Relaxed crystal structures

Na2NiBr4 (Cmmm), relaxed in r2SCAN+rVV10:
{"group": "Cmmm", "cell": {"a": 8.439, "b": 11.47, "c": 3.854}, "sites": [["Na", "4e", 0.25, 0.25, 0], ["Ni", "2c", 0.5, 0, 0.5], ["Br", "4g", 0.2923, 0, 0], ["Br", "4j", 0, 0.2754, 0.5]]}

NaNiF3 (Pm-3m), relaxed in r2SCAN+rVV10:
{"group": "Pm-3m", "cell": {"a": 3.91}, "sites": [["Na", "1b", 0.5, 0.5, 0.5], ["Ni", "1a", 0, 0, 0], ["F", "3d", 0.5, 0, 0]]}

NaNiN (P42/mmc), relaxed in r2SCAN+rVV10:
{"group": "P4_2/mmc", "cell": {"a": 3.399, "c": 7.284}, "sites": [["Na", "2e", 0, 0, 0.25], ["Ni", "2b", 0.5, 0.5, 0], ["N", "2c", 0, 0.5, 0]]}

NaNi4O4F (I4/mmm), relaxed in r2SCAN+rVV10:
{"group": "I4/mmm", "cell": {"a": 2.955, "c": 21.428}, "sites": [["Na", "2a", 0, 0, 0], ["F", "2b", 0, 0, 0.5], ["O", "4e", 0, 0, 0.1067], ["Ni", "4e", 0, 0, 0.2018], ["O", "4e", 0, 0, 0.2983], ["Ni", "4e", 0, 0, 0.3941]]}

KNaNi2F6 (R32), relaxed in r2SCAN+rVV10:
{"group": "R32", "cell": {"a": 5.556, "c": 13.54}, "sites": [["Na", "3a", 0, 0, 0], ["K", "3b", 0, 0, 0.5], ["Ni", "6c", 0, 0, 0.2507], ["F", "9d", 0.43, 0, 0], ["F", "9e", 0.5387, 0, 0.5]]}

NaNiF3 (Pm-3m), relaxed in PBE+U:
{"group": "Pm-3m", "cell": {"a": 4.014}, "sites": [["Na", "1b", 0.5, 0.5, 0.5], ["Ni", "1a", 0, 0, 0], ["F", "3d", 0.5, 0, 0]]}

Na2NiS2 (Ibam), relaxed in r2SCAN+rVV10:
{"group": "Ibam", "cell": {"a": 6.042, "b": 11.256, "c": 5.73}, "sites": [["Na", "8j", 0.1667, 0.3561, 0], ["Ni", "4a", 0, 0, 0.25], ["S", "8j", 0.2043, 0.1098, 0]]}

Na2NiCo2S4 (C2/m), relaxed in r2SCAN+rVV10:
{"group": "C2/m", "cell": {"a": 5.316, "b": 11.517, "c": 5.645, "beta": 99}, "sites": [["Na", "4i", 0.6984, 0, 0.3429], ["Co", "4g", 0, 0.2778, 0], ["Ni", "2a", 0, 0, 0], ["S", "8j", 0.233, 0.1341, 0.2138]]}

NaNiHF2 (P4/mmm), relaxed in r2SCAN+rVV10:
{"group": "P4/mmm", "cell": {"a": 4.003, "c": 3.271}, "sites": [["Na", "1d", 0.5, 0.5, 0.5], ["Ni", "1a", 0, 0, 0], ["H", "1b", 0, 0, 0.5], ["F", "2f", 0, 0.5, 0]]}

RbNaNi2F6 (P4/mmm), relaxed in r2SCAN+rVV10:
{"group": "P4/mmm", "cell": {"a": 3.973, "c": 7.931}, "sites": [["Na", "1c", 0.5, 0.5, 0], ["Rb", "1d", 0.5, 0.5, 0.5], ["Ni", "2g", 0, 0, 0.2448], ["F", "1a", 0, 0, 0], ["F", "1b", 0, 0, 0.5], ["F", "4i", 0, 0.5, 0.2346]]}

RbNaNi2F6 (Amm2), relaxed in r2SCAN+rVV10:
{"group": "Amm2", "cell": {"a": 7.933, "b": 5.615, "c": 5.633}, "sites": [["Na", "2a", 0, 0, 0.54], ["Rb", "2b", 0.5, 0, 0.496], ["Ni", "4c", 0.245, 0, -0.0027], ["F", "2a", 0, 0, 0.9875], ["F", "2b", 0.5, 0, -0.0026], ["F", "8f", 0.235, 0.2516, 0.2449]]}

RbNaNi2F6 (R32), relaxed in r2SCAN+rVV10:
{"group": "R32", "cell": {"a": 5.605, "c": 13.772}, "sites": [["Na", "3a", 0, 0, 0], ["Rb", "3b", 0, 0, 0.5], ["Ni", "6c", 0, 0, 0.2506], ["F", "9d", 0.4423, 0, 0], ["F", "9e", 0.5201, 0, 0.5]]}

CsNaNi2F6 (Amm2), relaxed in r2SCAN+rVV10:
{"group": "Amm2", "cell": {"a": 8.028, "b": 5.696, "c": 5.712}, "sites": [["Na", "2a", 0, 0, 0.561], ["Cs", "2b", 0.5, 0, 0.5137], ["Ni", "4c", 0.2407, 0, 0.0155], ["F", "2a", 0, 0, 1.0052], ["F", "2b", 0.5, 0, 0.0148], ["F", "8f", 0.225, 0.2516, 0.2628]]}
